Relaxed surfaces of YRe2SiC (Cmcm)

Miller indices refer to the conventional cell with roughly a = 4.0 Å, b = 10.9 Å, c = 7.3 Å. A slab's termination, or an adsorbate's site, needn't be the most stable one. Unless it was free, the lattice is the bulk crystal's, which may come from another functional.

A (110) slab (4 C, 8 Re, 4 Si and 4 Y atoms), relaxed in RPBE:
20
Lattice="5.8176 0 0 0 7.3209 0 0 0 22.4513" pbc="T T F"
Y 5.436 5.491 7.986
Si 1.922 1.83 8.355
Re 2.691 4.18 8.787
Re 2.691 6.801 8.787
C 4.46 3.674 9.391
C 4.46 7.308 9.391
Re 0.459 0.468 9.956
Re 0.459 3.192 9.956
Si 1.354 5.491 10.4
Y 3.415 1.83 11.037
Y 4.149 5.491 11.415
Si 0.393 1.83 12.052
Re 1.288 4.128 12.496
Re 1.288 6.853 12.496
C 3.105 0.013 13.061
C 3.105 3.647 13.061
Re 4.873 0.519 13.665
Re 4.873 3.141 13.665
Si 5.642 5.491 14.096
Y 2.128 1.83 14.465

A (110) slab with CO added as an adsorbate (5 C, 1 O, 8 Re, 4 Si and 4 Y atoms), relaxed in RPBE with the first 11 atoms held:
22
Lattice="5.8176 0 0 0 7.3209 0 0 0 22.4513" pbc="T T F"
Y 5.436 5.491 6.736
Si 1.922 1.83 7.105
Re 2.691 4.18 7.537
Re 2.691 6.801 7.537
C 4.46 3.674 8.141
C 4.46 7.308 8.141
Re 0.459 0.468 8.706
Re 0.459 3.192 8.706
Si 1.354 5.491 9.15
Y 3.415 1.83 9.787
Y 4.149 5.491 10.165
Si 0.368 1.828 10.813
Re 1.324 4.145 11.233
Re 1.325 6.833 11.234
C 3.12 0.022 11.795
C 3.119 3.636 11.794
Re 4.893 0.467 12.43
Re 4.894 3.193 12.429
Si 5.683 5.491 12.845
Y 2.173 1.83 13.333
C 4.589 1.83 13.951
O 3.809 1.831 14.978

A (110) slab with CO added as an adsorbate (5 C, 1 O, 8 Re, 4 Si and 4 Y atoms), relaxed in RPBE with the first 11 atoms held:
22
Lattice="5.8176 0 0 0 7.3209 0 0 0 22.4513" pbc="T T F"
Y 5.436 5.491 6.736
Si 1.922 1.83 7.105
Re 2.691 4.18 7.537
Re 2.691 6.801 7.537
C 4.46 3.674 8.141
C 4.46 7.308 8.141
Re 0.459 0.468 8.706
Re 0.459 3.192 8.706
Si 1.354 5.491 9.15
Y 3.415 1.83 9.787
Y 4.149 5.491 10.165
Si 0.409 1.83 10.792
Re 1.317 4.136 11.25
Re 1.318 6.846 11.249
C 3.109 0.02 11.846
C 3.109 3.644 11.847
Re 4.922 0.474 12.423
Re 4.922 3.188 12.422
Si 5.653 5.491 12.836
Y 2.063 1.831 13.323
C 5.321 1.832 13.936
O 0.336 1.832 14.916
